Relaxed structures: SrMg2Pt

Films of SrMg2Pt with (001) faces were cut to different thicknesses. Each has the bulk's composition, and bare surfaces. The in-plane lattice was held at the bulk's, and all atoms relaxed.

The (001) surface of SrMg2Pt (Cmcm), 4.1 Å film, relaxed in r2SCAN:
4
Lattice="6.0376 0.0278 0 -1.5788 4.0431 0 0 0 16.0803" pbc="T T F"
Mg 3.421 1.336 6.579
Sr 0.581 0.227 8.04
Pt 2.177 3.18 8.04
Mg 3.421 1.336 9.501

The (001) surface of SrMg2Pt (Cmcm), 4.1 Å film, relaxed in PBEsol:
4
Lattice="5.9228 -0.0016 0 -1.5684 4.0164 0 0 0 16.0803" pbc="T T F"
Mg 3.361 1.312 6.566
Sr 0.571 0.223 8.04
Pt 2.094 3.132 8.04
Mg 3.361 1.312 9.514

The (001) surface of SrMg2Pt (Cmcm), 8.1 Å film, relaxed in r2SCAN:
8
Lattice="6.0376 0.0278 0 -1.5788 4.0431 0 0 0 20.1427" pbc="T T F"
Mg 3.366 1.314 6.594
Sr 0.552 0.215 7.97
Pt 2.08 3.142 8.071
Mg 3.484 1.361 9.615
Mg 0.975 2.71 10.528
Pt 2.379 0.929 12.072
Sr 3.907 3.855 12.172
Mg 1.093 2.757 13.549

The (001) surface of SrMg2Pt (Cmcm), 8.1 Å film, relaxed in PBEsol:
8
Lattice="5.9228 -0.0016 0 -1.5684 4.0164 0 0 0 20.1427" pbc="T T F"
Mg 3.333 1.302 6.58
Sr 0.563 0.22 7.982
Pt 2.028 3.106 8.068
Mg 3.448 1.346 9.622
Mg 0.906 2.668 10.521
Pt 2.327 0.909 12.075
Sr 3.791 3.795 12.161
Mg 1.021 2.713 13.563

The (001) surface of SrMg2Pt (Cmcm), 12.2 Å film, relaxed in r2SCAN:
12
Lattice="6.0376 0.0278 0 -1.5788 4.0431 0 0 0 24.2052" pbc="T T F"
Mg 3.416 1.334 6.588
Sr 0.573 0.224 7.946
Pt 2.104 3.151 8.075
Mg 3.474 1.357 9.596
Mg 0.987 2.715 10.55
Pt 2.42 0.945 12.103
Sr 3.907 3.855 12.103
Mg 0.987 2.715 13.655
Mg 3.474 1.357 14.609
Pt 2.104 3.151 16.13
Sr 0.573 0.224 16.259
Mg 3.416 1.334 17.617

The (001) surface of SrMg2Pt (Cmcm), 12.2 Å film, relaxed in PBEsol:
12
Lattice="5.9228 -0.0016 0 -1.5684 4.0164 0 0 0 24.2052" pbc="T T F"
Mg 3.37 1.316 6.576
Sr 0.576 0.225 7.963
Pt 2.04 3.111 8.074
Mg 3.434 1.341 9.608
Mg 0.911 2.67 10.542
Pt 2.358 0.921 12.103
Sr 3.786 3.793 12.103
Mg 0.911 2.67 13.663
Mg 3.434 1.341 14.597
Pt 2.04 3.111 16.132
Sr 0.576 0.225 16.242
Mg 3.37 1.316 17.629

The (001) surface of SrMg2Pt (Cmcm), 16.2 Å film, relaxed in r2SCAN:
16
Lattice="6.0376 0.0278 0 -1.5788 4.0431 0 0 0 28.2676" pbc="T T F"
Mg 3.399 1.327 6.601
Sr 0.57 0.223 7.97
Pt 2.115 3.156 8.092
Mg 3.496 1.365 9.611
Mg 0.993 2.717 10.564
Pt 2.419 0.945 12.105
Sr 3.911 3.857 12.09
Mg 0.992 2.717 13.632
Mg 3.467 1.354 14.636
Sr 0.548 0.214 16.177
Pt 2.04 3.126 16.162
Mg 3.466 1.353 17.704
Mg 0.963 2.706 18.657
Pt 2.344 0.915 20.175
Sr 3.889 3.848 20.298
Mg 1.06 2.744 21.666

The (001) surface of SrMg2Pt (Cmcm), 16.2 Å film, relaxed in PBEsol:
16
Lattice="5.9228 -0.0016 0 -1.5684 4.0164 0 0 0 28.2676" pbc="T T F"
Mg 3.364 1.314 6.59
Sr 0.58 0.226 7.986
Pt 2.058 3.118 8.092
Mg 3.459 1.351 9.624
Mg 0.919 2.673 10.557
Pt 2.364 0.923 12.108
Sr 3.795 3.796 12.093
Mg 0.919 2.673 13.646
Mg 3.436 1.342 14.622
Sr 0.56 0.219 16.174
Pt 1.99 3.092 16.159
Mg 3.436 1.342 17.71
Mg 0.895 2.664 18.643
Pt 2.297 0.897 20.176
Sr 3.775 3.788 20.282
Mg 0.991 2.701 21.677
